Relaxed crystal structures

TaRu6Al5 (Cmmm), relaxed in r2SCAN:
{"group": "Cmmm", "cell": {"a": 4.265, "b": 12.735, "c": 6.041}, "sites": [["Ta", "2a", 0, 0, 0], ["Ru", "4l", 0, 0.5, 0.2559], ["Ru", "8n", 0, 0.169, 0.2524], ["Al", "2d", 0, 0, 0.5], ["Al", "4i", 0, 0.3334, 0], ["Al", "4j", 0, 0.3346, 0.5]]}

TaRhP (Pnma), relaxed in PBEsol:
{"group": "Pnma", "cell": {"a": 6.236, "b": 3.744, "c": 7.13}, "sites": [["Ta", "4c", 0.0302, 0.25, 0.168], ["Rh", "4c", 0.148, 0.25, 0.5634], ["P", "4c", 0.2629, 0.25, 0.8746]]}

Ta5GeB2 (I4/mcm), relaxed in r2SCAN:
{"group": "I4/mcm", "cell": {"a": 6.244, "c": 11.613}, "sites": [["Ta", "4c", 0, 0, 0], ["Ta", "16l", 0.1659, 0.6659, 0.1374], ["Ge", "4a", 0, 0, 0.25], ["B", "8h", 0.3805, 0.8805, 0]]}
